Relaxed point defects in Mo6GaNi3N2 (P21)

Each is one defect in a periodic cell, named by the atoms that it adds and removes. Nearby atoms may have rearranged, and its site needn't be the most stable one. Unless it was free, the lattice is the bulk crystal's, which may come from another functional.

One N vacancy (Ga12Mo72N23Ni36), relaxed in r2SCAN:
143
Lattice="0.0063 6.6507 -6.6538 0.0125 0 -13.3076 -20.0179 13.3014 -13.3063" pbc="T T T"
Ga -18.645 17.796 -30.466
Ga -19.526 16.163 -28.706
Mo -17.345 18.013 -27.917
Mo -15.21 16.321 -27.476
N -19.111 19.104 -27.481
Ga -17.745 15.389 -27.042
Mo -13.616 14.13 -26.944
Mo -19.764 17.526 -26.291
Mo -17.934 12.934 -25.904
Mo -11.313 12.975 -25.784
N -14.111 15.797 -25.794
Ni -17.074 17.063 -25.424
Mo -15.723 14.611 -25.237
Mo -19.109 15.279 -24.709
Ni -13.741 12.871 -24.521
N -17.458 14.123 -24.14
Ga -18.67 17.81 -23.78
Ni -12.09 11.204 -23.738
Mo -16.229 12.503 -23.624
Mo -9.67 12.476 -23.616
Mo -16.877 15.767 -22.986
Ni -14.525 14.52 -22.836
N -15.749 10.824 -22.469
N -9.171 10.813 -22.461
Mo -18.633 13.571 -22.509
Mo -11.969 13.638 -22.458
Ni -12.854 9.533 -22.083
Ni -6.244 9.543 -22.06
Ga -19.526 16.146 -22.064
Mo -14.079 11.957 -21.981
Mo -10.818 11.322 -21.298
Mo -17.474 18.026 -21.271
Ni -16.202 13.742 -21.185
Mo -8.678 9.65 -20.797
N -12.464 12.483 -20.79
Mo -15.233 16.33 -20.82
Ni -4.574 8.75 -20.397
Ni -11.21 8.767 -20.408
Ga -17.759 15.414 -20.368
Mo -7.04 7.49 -20.296
Mo -13.628 14.132 -20.291
Mo -19.721 17.582 -19.719
Mo -12.958 10.815 -19.628
Mo -6.375 10.805 -19.634
Ni -15.416 12.073 -19.53
Ni -8.785 12.092 -19.516
Mo -17.887 12.976 -19.163
Mo -4.769 6.344 -19.105
N -7.535 9.155 -19.134
Mo -11.323 12.977 -19.128
N -14.123 15.795 -19.147
Ni -17.061 17.065 -18.759
Mo -2.621 8.039 -18.654
Ni -10.442 10.43 -18.741
Mo -9.18 7.995 -18.626
Mo -15.739 14.614 -18.582
Mo -12.465 8.654 -17.975
Mo -19.135 15.262 -17.998
Ga -0.435 6.162 -17.851
Mo -5.915 8.627 -17.949
Ni -13.754 12.869 -17.866
Ni -7.14 6.204 -17.842
N -10.826 7.486 -17.465
N -4.236 7.497 -17.464
Mo -14.634 10.314 -17.488
Mo -8.03 10.309 -17.466
N -17.465 14.113 -17.428
Ni -5.469 4.539 -17.091
Ni -12.102 11.205 -17.081
Mo -9.678 12.478 -16.962
Mo -3.119 5.8 -16.943
Mo -16.251 12.494 -16.947
Mo -10.326 9.151 -16.307
Mo -16.88 15.772 -16.322
Ni -7.904 7.876 -16.188
Ni -14.524 14.52 -16.188
N -2.563 4.147 -15.813
Mo -5.364 6.998 -15.774
N -15.781 10.831 -15.8
N -9.177 10.813 -15.808
Mo -11.971 13.636 -15.805
Mo -18.634 13.559 -15.707
Ni -12.871 9.535 -15.427
Ni -6.255 9.544 -15.402
Mo -7.538 5.326 -15.297
Mo -14.1 11.959 -15.318
Mo -0.901 5.306 -15.247
Mo -4.282 4.626 -14.69
Mo -10.823 11.32 -14.644
Ni -9.562 7.104 -14.527
Ni -2.945 7.083 -14.504
Ni -16.17 13.738 -14.534
Mo -2.075 2.996 -14.104
N -5.888 5.821 -14.129
Mo -8.684 9.651 -14.14
N -12.47 12.479 -14.14
Ni -11.22 8.767 -13.756
Ni -4.577 8.754 -13.737
Mo -0.235 0.723 -13.577
Mo -7.045 7.491 -13.64
Mo -12.962 10.815 -12.978
Mo -6.382 10.807 -12.975
Ga -2.271 5.438 -12.884
Ni -15.413 12.075 -12.877
Ni -8.791 12.091 -12.863
N -0.827 2.471 -12.486
N -7.538 9.154 -12.479
Mo -4.785 6.347 -12.448
Ni -3.805 3.756 -12.083
Ni -10.446 10.428 -12.09
Mo -9.186 7.994 -11.974
Mo -2.597 8.036 -11.995
Mo -5.912 8.63 -11.298
Mo -12.476 8.651 -11.322
Ni -7.145 6.205 -11.186
Ga -0.465 6.169 -11.166
Mo -14.643 10.328 -10.853
Mo -1.368 3.585 -10.778
N -10.832 7.49 -10.81
N -4.236 7.493 -10.816
Mo -8.036 10.31 -10.813
Ni -5.479 4.54 -10.437
Mo -3.125 5.795 -10.288
Mo -3.785 2.536 -9.666
Mo -10.333 9.152 -9.655
Ga -1.346 1.173 -9.457
Ni -7.91 7.879 -9.535
N -2.553 4.169 -9.135
Mo -5.374 6.991 -9.124
Mo -7.544 5.327 -8.642
Mo -0.789 5.266 -8.579
Mo -4.292 4.625 -8.036
Ni -9.567 7.104 -7.873
Ni -2.935 7.087 -7.855
Mo -2.069 3 -7.461
N -5.894 5.823 -7.473
Mo -0.296 0.76 -6.906
Ga -2.246 5.449 -6.25
N -0.824 2.516 -5.847
Ni -3.797 3.767 -5.433
Mo -1.352 3.577 -4.113
Mo -3.777 2.514 -3.006
Ga -1.327 1.165 -2.783
